Relaxed point defects in BaInO3 (Pm-3m)

Each is one defect in a periodic cell, named by the atoms that it adds and removes. Nearby atoms may have rearranged, and its site needn't be the most stable one. Unless it was free, the lattice is the bulk crystal's, which may come from another functional.

One O vacancy (Ba10In10O29, net moment 8 μB), relaxed in r2SCAN:
49
Lattice="8.4606 0 -4.2303 4.2303 0 8.4606 0 -8.4606 4.2303" pbc="T T T"
O 8.63 -6.385 -0.033
In 8.465 -4.251 -0.007
In 4.226 -4.21 0.007
O 6.345 -4.23 0
O 4.061 -2.075 0.033
O 8.426 -2.112 -0.017
In 4.334 -0.002 -0.011
O 10.572 -0.046 0.326
O 8.886 -8.451 2.034
Ba 6.346 -6.283 2.111
O 4.272 -4.252 2.123
O 8.417 -4.237 2.11
Ba 6.372 -2.16 2.121
Ba 10.541 -2.147 2.126
O 8.461 0 2.115
Ba 2.136 -2.185 2.182
O 6.392 -8.422 4.027
In 8.482 -8.453 4.151
O 3.993 -6.396 4.24
O 8.539 -6.343 4.235
In 4.217 -4.256 4.234
O 6.33 -4.332 4.248
In 8.461 -4.23 4.23
O 2.112 -4.097 4.247
O 10.591 -4.129 4.213
O 4.295 -2.103 4.209
O 8.383 -2.118 4.226
In 4.23 0 4.23
In 8.439 -0.007 4.309
O 10.529 -0.039 4.433
O 3.946 -8.449 6.289
Ba 6.381 -6.313 6.335
Ba 10.549 -6.3 6.339
O 4.23 -4.23 6.345
O 12.649 -4.209 6.338
Ba 6.333 -2.22 6.28
Ba 10.576 -2.178 6.35
Ba 2.128 -6.24 6.411
O 8.504 -4.223 6.351
O 4.514 -0.011 6.401
O 8.035 -0.01 6.427
O 6.35 -8.415 8.135
O 6.348 -4.363 8.444
In 12.587 -8.459 8.471
O 4.166 -6.358 8.482
O 8.495 -6.349 8.477
In 4.244 -4.204 8.457
O 4.468 -2.065 8.45
Ba 6.325 -6.276 10.509
